Relaxed surfaces of O28Ba25Ti2Cs2 (I4mm)

Miller indices refer to the conventional cell with roughly a = 3.9 Å, c = 161.7 Å. A slab's termination, or an adsorbate's site, needn't be the most stable one. Unless it was free, the lattice is the bulk crystal's, which may come from another functional.

A (001) slab (50 Ba, 4 Cs, 56 O and 4 Ti atoms, net moment 0.9 μB), relaxed in r2SCAN+rVV10 with the first 112 atoms held:
114
Lattice="5.5712 0 0 0 5.5712 0 0 0 96.4911" pbc="T T F"
Cs 2.786 0 12.786
Cs 0 2.786 12.786
Ba 0 0 15.981
O 2.786 0 15.967
O 0 2.786 15.967
Ba 2.786 2.786 15.981
O 0 0 18.549
O 2.786 2.786 18.549
Ba 2.786 0 18.671
Ba 0 2.786 18.671
Ba 0 0 21.422
O 2.786 0 21.376
O 0 2.786 21.376
Ba 2.786 2.786 21.422
O 0 0 24.088
O 2.786 2.786 24.088
Ba 2.786 0 24.154
Ba 0 2.786 24.154
O 2.786 0 26.843
O 0 2.786 26.843
Ba 0 0 26.896
Ba 2.786 2.786 26.896
O 0 0 29.595
Ba 2.786 0 29.635
Ba 0 2.786 29.635
O 2.786 2.786 29.595
O 2.786 0 32.305
O 0 2.786 32.305
Ba 0 0 32.375
Ba 2.786 2.786 32.375
O 0 0 35.064
Ba 2.786 0 35.135
Ba 0 2.786 35.135
O 2.786 2.786 35.064
Ti 0 0 37.079
O 1.393 1.393 37.07
O 4.178 1.393 37.07
Ti 2.786 2.786 37.079
O 1.393 4.178 37.07
O 4.178 4.178 37.07
Ba 2.786 0 39.025
Ba 0 2.786 39.025
O 0 0 39.064
O 2.786 2.786 39.064
Ba 0 0 41.797
O 2.786 0 41.819
O 0 2.786 41.819
Ba 2.786 2.786 41.797
O 0 0 44.519
Ba 2.786 0 44.532
Ba 0 2.786 44.532
O 2.786 2.786 44.519
Ba 0 0 47.274
O 2.786 0 47.283
O 0 2.786 47.283
Ba 2.786 2.786 47.274
O 0 0 50.005
Ba 2.786 0 50.015
Ba 0 2.786 50.015
O 2.786 2.786 50.005
Ba 0 0 52.756
O 2.786 0 52.769
O 0 2.786 52.769
Ba 2.786 2.786 52.756
O 0 0 55.47
Ba 2.786 0 55.49
Ba 0 2.786 55.49
O 2.786 2.786 55.47
O 2.786 0 58.224
O 0 2.786 58.224
Ba 0 0 58.263
Ba 2.786 2.786 58.263
Ti 2.786 0 60.209
O 1.393 1.393 60.218
O 4.178 1.393 60.218
Ti 0 2.786 60.209
O 1.393 4.178 60.218
O 4.178 4.178 60.218
Ba 0 0 62.153
O 2.786 0 62.223
O 0 2.786 62.223
Ba 2.786 2.786 62.153
Ba 2.786 0 64.913
Ba 0 2.786 64.913
O 0 0 64.984
O 2.786 2.786 64.984
Ba 0 0 67.652
O 2.786 0 67.69
O 0 2.786 67.69
Ba 2.786 2.786 67.652
Ba 2.786 0 70.389
Ba 0 2.786 70.389
O 0 0 70.454
O 2.786 2.786 70.454
Ba 0 0 73.125
Ba 2.786 2.786 73.125
O 2.786 0 73.191
O 0 2.786 73.191
Ba 2.786 0 75.853
Ba 0 2.786 75.853
O 0 0 75.957
O 2.786 2.786 75.957
Ba 0 0 78.574
Ba 2.786 2.786 78.574
O 2.786 0 78.698
O 0 2.786 78.698
Ba 2.786 0 81.271
Ba 0 2.786 81.271
O 0 0 81.548
O 2.786 2.786 81.548
Ba 0 0 84.114
Ba 2.786 2.786 84.114
Cs 0 0 8.19
Cs 0 2.786 88.301

A (001) slab (50 Ba, 4 Cs, 56 O and 4 Ti atoms, net moment 0.6 μB), relaxed in r2SCAN+rVV10 with the first 108 atoms held:
114
Lattice="5.5712 0 0 0 5.5712 0 0 0 96.4911" pbc="T T F"
O 2.786 0 13.953
O 0 2.786 13.953
Ba 0 0 14.075
Ba 2.786 2.786 14.075
O 0 0 16.779
Ba 2.786 0 16.826
Ba 0 2.786 16.826
O 2.786 2.786 16.779
O 2.786 0 19.492
O 0 2.786 19.492
Ba 0 0 19.558
Ba 2.786 2.786 19.558
O 0 0 22.247
O 2.786 2.786 22.247
Ba 2.786 0 22.299
Ba 0 2.786 22.299
Ba 0 0 25.039
O 2.786 0 24.999
O 0 2.786 24.999
Ba 2.786 2.786 25.039
O 0 0 27.709
O 2.786 2.786 27.709
Ba 2.786 0 27.779
Ba 0 2.786 27.779
Ba 0 0 30.539
O 2.786 0 30.468
O 0 2.786 30.468
Ba 2.786 2.786 30.539
Ti 2.786 0 32.483
O 1.393 1.393 32.474
O 4.178 1.393 32.474
Ti 0 2.786 32.483
O 1.393 4.178 32.474
O 4.178 4.178 32.474
Ba 0 0 34.429
Ba 2.786 2.786 34.429
O 2.786 0 34.468
O 0 2.786 34.468
O 0 0 37.222
Ba 2.786 0 37.201
Ba 0 2.786 37.201
O 2.786 2.786 37.222
Ba 0 0 39.936
O 2.786 0 39.922
O 0 2.786 39.922
Ba 2.786 2.786 39.936
O 0 0 42.686
Ba 2.786 0 42.677
Ba 0 2.786 42.677
O 2.786 2.786 42.686
Ba 0 0 45.419
O 2.786 0 45.409
O 0 2.786 45.409
Ba 2.786 2.786 45.419
O 0 0 48.173
Ba 2.786 0 48.16
Ba 0 2.786 48.16
O 2.786 2.786 48.173
Ba 0 0 50.894
O 2.786 0 50.873
O 0 2.786 50.873
Ba 2.786 2.786 50.894
O 0 0 53.628
O 2.786 2.786 53.628
Ba 2.786 0 53.666
Ba 0 2.786 53.666
Ti 0 0 55.613
O 1.393 1.393 55.622
O 4.178 1.393 55.622
Ti 2.786 2.786 55.613
O 1.393 4.178 55.622
O 4.178 4.178 55.622
O 0 0 57.627
Ba 2.786 0 57.557
Ba 0 2.786 57.557
O 2.786 2.786 57.627
Ba 0 0 60.317
Ba 2.786 2.786 60.317
O 2.786 0 60.388
O 0 2.786 60.388
O 0 0 63.094
Ba 2.786 0 63.056
Ba 0 2.786 63.056
O 2.786 2.786 63.094
Ba 0 0 65.793
Ba 2.786 2.786 65.793
O 2.786 0 65.858
O 0 2.786 65.858
Ba 2.786 0 68.528
Ba 0 2.786 68.528
O 0 0 68.595
O 2.786 2.786 68.595
Ba 0 0 71.257
Ba 2.786 2.786 71.257
O 2.786 0 71.361
O 0 2.786 71.361
Ba 2.786 0 73.977
Ba 0 2.786 73.977
O 0 0 74.102
O 2.786 2.786 74.102
Ba 0 0 76.675
Ba 2.786 2.786 76.675
O 2.786 0 76.952
O 0 2.786 76.952
Ba 2.786 0 79.518
Ba 0 2.786 79.518
Cs 0 0 83.705
Cs 2.786 2.786 83.705
Cs 0 0 8.16
O 0 0 11.277
Ba 2.786 0 11.36
Ba 0 2.786 11.36
O 2.786 2.786 11.535
Cs 0 2.786 88.218
